Relaxed structures: Fm-3m Al(111) on Pm-3m YbHg(110)

11 cells of Al(111) on 4 of YbHg(110), with [2-31] along [001]; the film is strained by +2.9% and −3.5% in the plane and +0.6% along its normal. The learned potential PET-MAD placed the film on the substrate, for up to three pairs of terminations. DFT then relaxed up to 6 Å on each side of the interface, with the rest of the substrate held and the rest of the film rigid, and the same atoms of each slab alone.

The interface (Al66Hg20Yb20), relaxed in r2SCAN+rVV10:
106
Lattice="7.2743 0 0 0 10.2874 0 0 0 38.4" pbc="T T F"
Yb 0 0.004 6.686
Yb 3.637 0.004 6.686
Yb 0 5.147 6.686
Yb 3.637 5.147 6.686
Hg 1.815 2.576 6.887
Hg 5.453 2.576 6.887
Hg 1.815 7.72 6.887
Hg 5.453 7.72 6.887
Hg 1.821 0.004 9.362
Hg 5.458 0.004 9.362
Hg 1.821 5.148 9.362
Hg 5.458 5.148 9.362
Yb 3.636 2.573 9.501
Yb 7.273 2.573 9.501
Yb 3.636 7.716 9.501
Yb 7.273 7.716 9.501
Yb 0 0 12.146
Yb 3.637 0 12.146
Hg 1.819 2.572 12.146
Hg 5.456 2.572 12.146
Yb 0 5.144 12.146
Yb 3.637 5.144 12.146
Hg 1.819 7.716 12.146
Hg 5.456 7.716 12.146
Hg 5.429 0.008 14.706
Yb 0.008 2.567 14.734
Hg 5.463 5.125 14.683
Hg 1.815 5.156 14.686
Yb 7.272 7.715 14.73
Hg 1.853 10.277 14.703
Yb 3.611 2.566 14.761
Yb 3.664 7.72 14.756
Yb 0.017 10.282 17.241
Hg 5.444 2.628 17.337
Yb 7.271 5.131 17.284
Yb 3.65 5.157 17.254
Hg 1.824 7.647 17.341
Hg 5.544 7.729 17.445
Yb 3.643 10.277 17.431
Hg 1.755 2.56 17.458
Al 3.158 2.832 19.833
Al 5.737 1.734 19.891
Al 5.126 4.655 19.904
Al 2.247 5.673 19.915
Al 4.226 7.509 19.873
Al 1.662 8.576 19.898
Al 1.135 0.967 19.952
Al 0.441 3.676 19.984
Al 6.951 6.658 19.972
Al 6.249 9.357 19.977
Al 3.68 0.03 20.32
Al 4.63 3.11 22.211
Al 1.978 4.07 22.241
Al 3.948 5.932 22.242
Al 1.289 6.872 22.25
Al 5.315 0.31 22.343
Al 2.599 1.317 22.345
Al 7.257 2.192 22.253
Al 6.583 4.993 22.277
Al 5.918 7.794 22.256
Al 3.282 8.675 22.336
Al 0.671 9.664 22.275
Al 6.882 0.637 24.564
Al 4.237 1.572 24.564
Al 1.591 2.507 24.564
Al 6.221 3.442 24.564
Al 3.575 4.378 24.564
Al 0.93 5.313 24.564
Al 5.559 6.248 24.564
Al 2.914 7.183 24.564
Al 0.269 8.119 24.564
Al 4.898 9.054 24.564
Al 2.253 9.989 24.564
Al 3.796 0.013 26.874
Al 1.151 0.949 26.874
Al 5.78 1.884 26.874
Al 3.134 2.819 26.874
Al 0.489 3.754 26.874
Al 5.118 4.689 26.874
Al 2.473 5.625 26.874
Al 7.102 6.56 26.874
Al 4.457 7.495 26.874
Al 1.812 8.43 26.874
Al 6.441 9.366 26.874
Al 5.385 0.308 29.174
Al 2.74 1.244 29.174
Al 0.094 2.179 29.174
Al 4.723 3.114 29.174
Al 2.078 4.049 29.174
Al 6.707 4.985 29.174
Al 4.062 5.92 29.174
Al 1.417 6.855 29.174
Al 6.046 7.79 29.174
Al 3.401 8.725 29.174
Al 0.756 9.661 29.174
Al 6.951 0.607 31.499
Al 4.306 1.542 31.499
Al 1.661 2.477 31.499
Al 6.29 3.412 31.499
Al 3.644 4.348 31.499
Al 0.999 5.283 31.499
Al 5.628 6.218 31.499
Al 2.983 7.153 31.499
Al 0.338 8.088 31.499
Al 4.967 9.024 31.499
Al 2.322 9.959 31.499

The strained slab of Fm-3m Al(111) alone (Al66), relaxed in r2SCAN+rVV10:
66
Lattice="7.2743 0 0 0 10.2874 0 0 0 25.6" pbc="T T F"
Al 3.703 0.026 7.025
Al 1.057 0.961 7.022
Al 5.688 1.897 7.021
Al 3.043 2.832 7.022
Al 0.396 3.767 7.022
Al 5.026 4.703 7.022
Al 2.38 5.638 7.022
Al 7.009 6.574 7.022
Al 4.363 7.508 7.021
Al 1.718 8.444 7.021
Al 6.348 9.38 7.022
Al 5.279 0.317 9.346
Al 2.633 1.252 9.345
Al 7.262 2.187 9.345
Al 4.617 3.122 9.344
Al 1.972 4.057 9.344
Al 6.6 4.992 9.345
Al 3.956 5.928 9.344
Al 1.31 6.863 9.345
Al 5.939 7.798 9.344
Al 3.294 8.732 9.345
Al 0.648 9.668 9.345
Al 6.86 0.616 11.644
Al 4.215 1.551 11.644
Al 1.57 2.486 11.644
Al 6.199 3.421 11.644
Al 3.553 4.356 11.644
Al 0.908 5.292 11.644
Al 5.537 6.227 11.644
Al 2.892 7.162 11.644
Al 0.247 8.097 11.644
Al 4.876 9.033 11.644
Al 2.231 9.968 11.644
Al 1.129 0.927 13.954
Al 5.758 1.862 13.954
Al 3.113 2.798 13.954
Al 0.467 3.733 13.954
Al 5.096 4.668 13.954
Al 2.451 5.603 13.954
Al 7.08 6.538 13.954
Al 4.435 7.474 13.954
Al 1.79 8.409 13.954
Al 6.419 9.344 13.954
Al 3.774 10.279 13.954
Al 5.363 0.287 16.254
Al 2.718 1.222 16.254
Al 0.073 2.158 16.254
Al 4.702 3.093 16.254
Al 2.056 4.028 16.254
Al 6.686 4.963 16.254
Al 4.04 5.898 16.254
Al 1.395 6.834 16.254
Al 6.024 7.769 16.254
Al 3.379 8.704 16.254
Al 0.734 9.639 16.254
Al 6.929 0.585 18.579
Al 4.284 1.52 18.579
Al 1.639 2.456 18.579
Al 6.268 3.391 18.579
Al 3.623 4.326 18.579
Al 0.977 5.261 18.579
Al 5.606 6.197 18.579
Al 2.961 7.132 18.579
Al 0.316 8.067 18.579
Al 4.945 9.002 18.579
Al 2.3 9.938 18.579
